Relaxed surfaces of Rb5PdO2Te (P4/mmm)

Miller indices refer to the conventional cell with roughly a = 5.7 Å, c = 9.6 Å. A slab's termination, or an adsorbate's site, needn't be the most stable one. Unless it was free, the lattice is the bulk crystal's, which may come from another functional.

A (101) slab (16 O, 8 Pd, 40 Rb and 8 Te atoms), relaxed in r2SCAN+rVV10:
72
Lattice="10.9398 0 0 0 11.2646 0 0 0 35.094" pbc="T T F"
Rb 8.06 0 8.247
Rb 4.318 0 9.132
Rb 4.757 5.632 9.143
Rb 10.379 2.942 9.178
Rb 10.379 8.323 9.178
O 10.37 0 9.361
O 10.566 5.632 9.56
Pd 1.121 0 10.291
Te 6.626 2.663 10.281
Te 6.626 8.602 10.281
Pd 1.355 5.632 10.36
O 2.795 0 11.287
O 3.079 5.632 11.266
Rb 8.664 5.632 11.406
Rb 3.027 2.826 11.46
Rb 3.027 8.439 11.46
Rb 8.895 0 11.736
Rb 5.215 0 12.786
Rb 5.245 5.632 12.842
Rb 1.673 5.632 13.804
Rb 1.636 0 13.851
Rb 7.452 2.813 13.997
Rb 7.452 8.451 13.997
O 7.673 5.632 14.093
O 7.606 0 14.204
Pd 9.332 5.632 15.075
Pd 9.281 0 15.179
Te 3.837 2.817 15.154
Te 3.837 8.447 15.154
O 0.019 0 16.147
O 0.042 5.632 16.08
Rb 0.227 2.818 16.242
Rb 0.227 8.446 16.242
Rb 6.054 5.632 16.443
Rb 5.997 0 16.474
Rb 2.422 5.632 17.524
Rb 2.393 0 17.57
Rb 9.758 5.632 18.62
Rb 9.701 0 18.65
Rb 4.588 2.814 18.852
O 4.796 5.632 18.947
Rb 4.588 8.451 18.852
O 4.773 0 19.014
Te 0.977 2.815 19.939
Pd 6.473 5.632 19.915
Te 0.977 8.45 19.939
Pd 6.423 0 20.019
O 8.148 5.632 20.89
O 8.082 0 21
Rb 8.303 2.819 21.097
Rb 8.303 8.446 21.097
Rb 3.179 5.632 21.243
Rb 3.142 0 21.289
Rb 10.511 0 22.249
Rb 10.54 5.632 22.307
Rb 6.86 5.632 23.358
Rb 1.787 2.807 23.633
Rb 1.787 8.458 23.633
Rb 7.092 0 23.688
O 1.735 0 23.827
O 2.02 5.632 23.807
Pd 3.459 0 24.733
Te 9.128 2.97 24.814
Pd 3.694 5.632 24.803
Te 9.128 8.295 24.814
O 5.188 0 25.533
O 5.384 5.632 25.733
Rb 0.057 0 25.949
Rb 5.375 2.69 25.915
Rb 5.375 8.574 25.915
Rb 0.497 5.632 25.962
Rb 7.693 5.632 26.848

A (101) slab (8 O, 4 Pd, 20 Rb and 4 Te atoms, net moment 0.8 μB), relaxed in r2SCAN+rVV10 with the first 18 atoms held:
36
Lattice="5.6323 0 0 0 10.9398 0 0 0 33.9692" pbc="T T F"
Rb 0 5.251 12.749
Rb 0 1.679 13.873
Rb 2.816 7.467 14.061
O 0 7.636 14.162
Te 2.816 3.829 15.148
Pd 0 9.299 15.148
O 0 0.022 16.133
Rb 2.816 0.192 16.234
Rb 0 5.979 16.422
Rb 0 2.407 17.547
Rb 0 9.775 18.672
Rb 2.816 4.622 18.86
O 0 4.792 18.961
Te 2.816 0.985 19.946
Pd 0 6.455 19.946
O 0 8.118 20.932
Rb 2.816 8.288 21.033
Rb 0 3.135 21.221
Rb 0 8.154 8.216
Rb 0 4.314 9.127
Rb 2.816 10.62 9.325
O 0 10.399 9.391
Te 2.816 6.675 10.098
Pd 0 1.19 10.348
O 0 2.913 11.335
Rb 2.816 3.021 11.528
Rb 0 8.892 11.695
Rb 0 10.504 22.297
Rb 2.816 1.786 23.647
Rb 0 7.044 23.6
O 0 1.89 23.841
Te 2.816 9.185 24.621
Pd 0 3.565 24.761
O 0 5.226 25.621
Rb 0 0.092 25.976
Rb 2.816 5.686 26.054

A (100) slab (8 O, 4 Pd, 20 Rb and 4 Te atoms), relaxed in r2SCAN+rVV10 with the first 18 atoms held:
36
Lattice="10.9398 0 0 -5.2514 9.597 0 0 0 24.3485" pbc="T T F"
Rb 8.725 1.313 10.766
Te 1.422 2.399 10.766
Rb 5.059 3.486 10.766
Rb 0.629 6.111 10.766
Te 4.266 7.198 10.766
Rb -3.036 8.284 10.766
Rb 0 0 13.582
Rb 3.572 1.125 13.582
O 8.555 1.414 13.582
Pd 6.892 2.399 13.582
O 5.229 3.385 13.582
Rb -0.728 3.674 13.582
Rb 2.844 4.799 13.582
Rb 6.416 5.923 13.582
O 0.459 6.212 13.582
Pd -1.204 7.198 13.582
O -2.867 8.183 13.582
Rb 2.116 8.472 13.582
Rb 3.779 1.002 7.787
Rb -0.935 3.796 7.787
Rb 6.623 5.801 7.787
Rb 1.909 8.595 7.787
O 8.565 1.408 8.035
Pd 6.892 2.399 7.988
O 5.219 3.391 8.035
O 0.47 6.206 8.035
Pd -1.204 7.198 7.988
O -2.877 8.189 8.035
Rb 0 0 8.231
Rb 2.844 4.799 8.231
Te 1.422 2.399 16.204
Te 4.266 7.198 16.204
Rb 8.944 1.183 16.368
Rb 4.84 3.616 16.368
Rb 0.849 5.981 16.368
Rb -3.256 8.414 16.368

A (201) slab (16 O, 8 Pd, 40 Rb and 8 Te atoms), relaxed in r2SCAN+rVV10 with the first 28 atoms held:
72
Lattice="11.1562 0 0 0 19.6464 0 0 0 26.7134" pbc="T T F"
O 0 13.286 11.835
O 5.578 13.286 11.835
Rb 0 3.274 11.891
Rb 5.578 3.274 11.891
Rb 2.789 13.025 11.913
Rb 8.367 13.025 11.913
Te 2.789 0.807 12.629
Te 8.367 0.807 12.629
Rb 0 10.631 12.629
Rb 5.578 10.631 12.629
Rb 2.789 8.236 13.346
Rb 8.367 8.236 13.346
O 0 7.975 13.424
O 5.578 7.975 13.424
Rb 0 17.987 13.368
Rb 5.578 17.987 13.368
Pd 0 6.123 13.978
Pd 5.578 6.123 13.978
O 0 4.271 14.533
O 5.578 4.271 14.533
Rb 2.789 4.009 14.611
Rb 8.367 4.009 14.611
Rb 0 13.905 14.589
Rb 5.578 13.905 14.589
Rb 0 1.615 15.327
Rb 5.578 1.615 15.327
Te 2.789 11.438 15.327
Te 8.367 11.438 15.327
Rb 2.789 6.858 7.821
Rb 8.367 6.858 7.821
O 0 6.251 8.183
O 5.578 6.251 8.183
Pd 0 4.437 8.652
Pd 5.578 4.437 8.652
Rb 2.789 2.586 8.94
Rb 8.367 2.586 8.94
O 0 2.595 9.188
O 5.578 2.595 9.187
Rb 0 12.107 9.282
Rb 5.578 12.107 9.282
Te 2.789 9.908 10.087
Te 8.367 9.908 10.087
Rb 0 0.051 10.213
Rb 5.578 0.051 10.213
Rb 0 7.526 10.576
Rb 5.578 7.526 10.576
Rb 2.789 16.93 10.593
Rb 8.367 16.93 10.593
O 0 17.033 10.801
O 5.578 17.033 10.801
Pd 0 15.146 11.266
Pd 5.578 15.146 11.266
Rb 0 8.914 15.881
Rb 5.578 8.914 15.881
Rb 2.789 18.798 15.975
Rb 8.367 18.798 15.975
O 0 18.592 16.193
O 5.578 18.592 16.193
Pd 0 16.717 16.72
Pd 5.578 16.716 16.72
O 0 14.802 17.193
O 5.578 14.802 17.193
Rb 0 4.572 17.327
Rb 5.578 4.572 17.327
Rb 2.789 15.062 17.399
Rb 8.367 15.062 17.399
Rb 0 12.317 17.697
Rb 5.578 12.317 17.697
Te 2.789 2.334 17.834
Te 8.367 2.334 17.834
Rb 0 0.124 18.672
Rb 5.578 0.124 18.672

A (102) slab (12 O, 6 Pd, 30 Rb and 6 Te atoms), relaxed in r2SCAN+rVV10:
54
Lattice="11.1562 0 0 -5.5781 14.6784 0 0 0 26.7332" pbc="T T F"
Rb -2.789 12.545 7.753
Rb 2.789 13.206 7.802
Te 8.367 2.14 8.414
O -0.102 12.933 8.405
O 5.681 12.933 8.405
Rb -0.027 8.213 9.652
Rb 5.604 8.214 9.652
Rb -0.353 4.321 9.819
Rb 5.931 4.321 9.819
Pd -0.06 11.631 9.779
Pd 5.638 11.631 9.779
Rb -0.082 0.463 9.934
Rb 5.66 0.463 9.934
O -0.012 10.347 11.247
O 5.589 10.347 11.247
Rb 2.789 10.351 11.34
Te 2.789 6.469 11.353
Rb -2.789 10.365 11.54
Te 8.367 6.56 11.593
O 0.06 2.583 11.877
O 5.518 2.583 11.877
Rb 2.789 2.842 11.889
Rb 8.367 2.652 11.959
Rb 0 12.403 13.214
Rb 5.578 12.403 13.214
Pd 0.075 1.306 13.367
Pd 5.503 1.306 13.367
Rb 0 8.645 13.367
Rb 5.578 8.645 13.367
Rb 0 4.887 13.52
Rb 5.578 4.887 13.52
Rb -2.789 14.448 14.844
Rb 2.789 14.638 14.775
O 0.06 0.028 14.856
O 5.518 0.028 14.856
Te 2.789 10.73 15.141
Rb 2.789 6.925 15.193
Rb 8.367 6.939 15.393
Te -2.789 10.821 15.381
O 0.011 6.942 15.486
O 5.567 6.942 15.486
Rb -0.082 2.149 16.799
Rb 5.66 2.148 16.799
Rb 0.353 12.969 16.914
Rb 5.225 12.969 16.914
Pd 0.06 5.659 16.954
Pd 5.518 5.659 16.954
Rb 0.026 9.076 17.081
Rb 5.551 9.076 17.081
Te 8.367 0.471 18.319
O 0.103 4.357 18.328
O 5.476 4.356 18.328
Rb 8.367 4.084 18.932
Rb 2.789 4.744 18.98

A (102) slab (12 O, 6 Pd, 30 Rb and 6 Te atoms), relaxed in r2SCAN+rVV10:
54
Lattice="11.1562 0 0 -5.5781 14.6784 0 0 0 26.7332" pbc="T T F"
Rb -2.789 12.543 7.744
Rb 2.789 13.215 7.822
Te 8.367 2.135 8.393
O -0.116 12.941 8.415
O 5.694 12.941 8.414
Rb -0.03 8.222 9.654
Rb 5.607 8.223 9.654
Rb -0.357 4.312 9.822
Rb 5.935 4.312 9.822
Pd -0.064 11.646 9.792
Pd 5.642 11.646 9.792
Rb -0.051 0.499 9.909
Rb 5.629 0.499 9.909
O -0.01 10.365 11.256
Rb 2.789 10.352 11.35
O 5.587 10.365 11.256
Te 2.789 6.486 11.361
Te 8.367 6.582 11.579
Rb -2.789 10.382 11.559
O 0.05 2.588 11.87
O 5.528 2.588 11.87
Rb 8.367 2.589 11.96
Rb 2.789 2.85 12.031
Rb 0.036 12.401 13.246
Rb 5.543 12.401 13.246
Pd 0.071 1.306 13.367
Pd 5.507 1.306 13.367
Rb 0 8.645 13.367
Rb 5.578 8.645 13.367
Rb -0.036 4.888 13.487
Rb 5.614 4.889 13.487
Rb -2.789 14.44 14.702
Rb 8.367 0.022 14.773
O 0.05 0.023 14.864
O 5.528 0.023 14.864
Rb 2.789 6.907 15.174
Te 2.789 10.707 15.154
Rb 8.367 6.937 15.383
Te -2.789 10.803 15.372
O 0.009 6.925 15.477
O 5.568 6.925 15.477
Rb -0.051 2.112 16.824
Rb 5.629 2.112 16.824
Pd 0.064 5.644 16.941
Pd 5.514 5.644 16.941
Rb 0.357 12.978 16.911
Rb 5.221 12.977 16.911
Rb 0.029 9.067 17.079
Rb 5.548 9.067 17.079
Te 8.367 0.477 18.34
O 0.116 4.348 18.319
O 5.462 4.348 18.319
Rb 8.367 4.074 18.911
Rb 2.789 4.747 18.989
